Relaxed structures from a DFT study of MeOH adsorbed on a free monolayer of MoS2

They can include metastable forms and reference structures, such as a clean host or a free molecule. Learned potentials proposed many of the starting structures, and made any amorphous part.

A slab (CH4Mo16OS32), relaxed in r2SCAN+rVV10 with the first atom held:
54
Lattice="12.6927 0 0 -6.3464 10.9922 0 0 0 20" pbc="T T F"
S 1.587 0.916 5
S 4.759 0.916 5.003
S 7.932 0.916 5.003
S 11.104 0.916 5
S -0.002 3.665 5.001
S 3.172 3.664 5.003
S 6.346 3.663 5.003
S 9.52 3.665 5.004
S -1.586 6.411 5.002
S 1.583 6.412 5.003
S 4.759 6.411 5
S 7.932 6.41 5
S -3.173 9.162 5
S -0.001 9.159 5.004
S 3.171 9.161 5
S 6.345 9.16 5
Mo -0.001 1.832 6.554
Mo 3.172 1.832 6.558
Mo 6.345 1.832 6.559
Mo 9.519 1.833 6.558
Mo -1.587 4.581 6.561
Mo 1.584 4.579 6.557
Mo 4.759 4.58 6.558
Mo 7.933 4.58 6.558
Mo -3.174 7.328 6.553
Mo -0.003 7.327 6.561
Mo 3.173 7.328 6.553
Mo 6.346 7.328 6.555
Mo -4.761 10.076 6.555
Mo -1.588 10.077 6.557
Mo 1.586 10.076 6.558
Mo 4.759 10.076 6.556
S 1.584 0.916 8.111
S 4.758 0.916 8.113
S 7.933 0.916 8.113
S 11.107 0.916 8.111
S -0.001 3.66 8.112
S 3.171 3.664 8.113
S 6.346 3.665 8.113
S 9.519 3.665 8.115
S -1.593 6.414 8.112
S 1.59 6.412 8.11
S 4.759 6.413 8.111
S 7.933 6.413 8.111
S -3.175 9.159 8.111
S -0.002 9.162 8.113
S 3.173 9.159 8.111
S 6.346 9.16 8.11
H 0.818 5.16 10.83
O -0.08 5.504 10.805
H 0.605 7.483 10.753
H -1.08 7.212 11.232
C -0.064 6.828 11.322
H 0.226 6.85 12.377

A slab (CH4Mo16OS32), relaxed in r2SCAN+rVV10 with the first atom held:
54
Lattice="12.6927 0 0 -6.3464 10.9922 0 0 0 20" pbc="T T F"
S 1.587 0.916 5
S 4.758 0.917 5.001
S 7.931 0.917 5.001
S 11.105 0.918 5
S 0 3.666 5
S 3.172 3.665 5.002
S 6.345 3.665 5.001
S 9.518 3.665 5.001
S -1.587 6.413 5
S 1.586 6.413 5.001
S 4.758 6.413 5.001
S 7.931 6.413 5
S -3.175 9.162 4.999
S -0.001 9.161 5
S 3.171 9.161 5
S 6.346 9.161 5
Mo 0 1.833 6.554
Mo 3.172 1.833 6.557
Mo 6.345 1.833 6.557
Mo 9.518 1.833 6.556
Mo -1.588 4.581 6.556
Mo 1.586 4.581 6.556
Mo 4.759 4.581 6.557
Mo 7.932 4.581 6.556
Mo -3.174 7.33 6.553
Mo -0.001 7.329 6.556
Mo 3.172 7.329 6.556
Mo 6.345 7.329 6.555
Mo -4.76 10.077 6.558
Mo -1.589 10.077 6.555
Mo 1.585 10.077 6.556
Mo 4.758 10.077 6.553
S 1.585 0.916 8.111
S 4.758 0.916 8.112
S 7.931 0.917 8.111
S 11.107 0.916 8.11
S -0.001 3.664 8.111
S 3.172 3.664 8.112
S 6.345 3.665 8.112
S 9.518 3.665 8.111
S -1.589 6.414 8.111
S 1.585 6.413 8.111
S 4.759 6.414 8.112
S 7.933 6.414 8.11
S -3.174 9.161 8.11
S -0.002 9.161 8.111
S 3.173 9.162 8.111
S 6.344 9.163 8.108
H 7.185 8.106 10.814
O -4.695 10.036 10.863
H -5.565 10.435 10.954
H -3.783 8.258 11.187
C -4.763 8.704 11.352
H -4.986 8.673 12.424

A slab (CH4Mo16OS32), relaxed in r2SCAN+rVV10 with the first atom held:
54
Lattice="12.6927 0 0 -6.3464 10.9922 0 0 0 20" pbc="T T F"
S 1.587 0.916 5
S 4.76 0.915 5.001
S 7.934 0.915 5.001
S 11.108 0.916 5.002
S 0.003 3.662 5
S 3.172 3.663 5.002
S 6.348 3.662 4.999
S 9.52 3.661 4.998
S -1.585 6.412 4.997
S 1.587 6.41 5.001
S 4.76 6.412 4.999
S 7.934 6.411 4.998
S -3.171 9.159 4.998
S 0.001 9.16 5
S 3.174 9.16 5.001
S 6.346 9.159 4.998
Mo 0.002 1.832 6.559
Mo 3.173 1.829 6.556
Mo 6.347 1.831 6.556
Mo 9.521 1.831 6.556
Mo -1.586 4.579 6.551
Mo 1.585 4.579 6.559
Mo 4.762 4.58 6.553
Mo 7.934 4.579 6.553
Mo -3.172 7.327 6.553
Mo 0 7.328 6.555
Mo 3.174 7.327 6.555
Mo 6.347 7.327 6.554
Mo -4.759 10.075 6.552
Mo -1.586 10.075 6.556
Mo 1.588 10.075 6.556
Mo 4.761 10.076 6.556
S 1.587 0.91 8.11
S 4.76 0.915 8.112
S 7.934 0.915 8.111
S 11.108 0.916 8.113
S -0.006 3.665 8.11
S 3.178 3.663 8.109
S 6.348 3.664 8.11
S 9.522 3.664 8.109
S -1.586 6.41 8.109
S 1.586 6.413 8.111
S 4.761 6.411 8.11
S 7.934 6.411 8.108
S -3.174 9.159 8.109
S 0.001 9.159 8.111
S 3.175 9.159 8.111
S 6.349 9.159 8.11
H 2.006 4.74 10.682
H 2.388 2.437 10.752
O 1.469 2.718 10.803
C 1.439 4.045 11.312
H 0.395 4.356 11.317
H 1.824 4.097 12.336

A slab (CH4Mo16OS32), relaxed in r2SCAN+rVV10 with the first atom held:
54
Lattice="12.6927 0 0 -6.3464 10.9922 0 0 0 20" pbc="T T F"
S 1.587 0.916 5
S 4.759 0.916 5.001
S 7.933 0.917 4.999
S 11.106 0.915 5
S 0 3.663 5.001
S 3.173 3.662 5.002
S 6.346 3.662 5.002
S 9.519 3.663 5.001
S -1.587 6.41 5
S 1.586 6.409 5.001
S 4.759 6.41 5.001
S 7.932 6.41 5
S -3.175 9.158 4.997
S 0 9.158 4.999
S 3.174 9.158 4.999
S 6.346 9.158 4.999
Mo 0 1.831 6.556
Mo 3.172 1.83 6.558
Mo 6.347 1.83 6.557
Mo 9.52 1.831 6.556
Mo -1.587 4.579 6.556
Mo 1.586 4.578 6.557
Mo 4.759 4.578 6.557
Mo 7.933 4.579 6.556
Mo -3.174 7.328 6.554
Mo 0 7.325 6.555
Mo 3.173 7.327 6.556
Mo 6.346 7.327 6.555
Mo -4.76 10.075 6.553
Mo -1.59 10.074 6.553
Mo 1.589 10.076 6.552
Mo 4.76 10.075 6.555
S 1.585 0.913 8.111
S 4.76 0.912 8.112
S 7.934 0.914 8.111
S 11.106 0.914 8.111
S -0.001 3.662 8.112
S 3.172 3.662 8.113
S 6.347 3.662 8.112
S 9.519 3.663 8.112
S -1.589 6.412 8.111
S 1.586 6.411 8.113
S 4.76 6.411 8.112
S 7.933 6.412 8.111
S -3.176 9.158 8.109
S 0.003 9.161 8.104
S 3.173 9.16 8.11
S 6.347 9.159 8.11
H -1.176 9.752 10.421
H -0.283 7.591 10.773
O -1.559 9.215 11.123
C -0.568 8.298 11.561
H 0.332 8.805 11.924
H -1.004 7.736 12.385
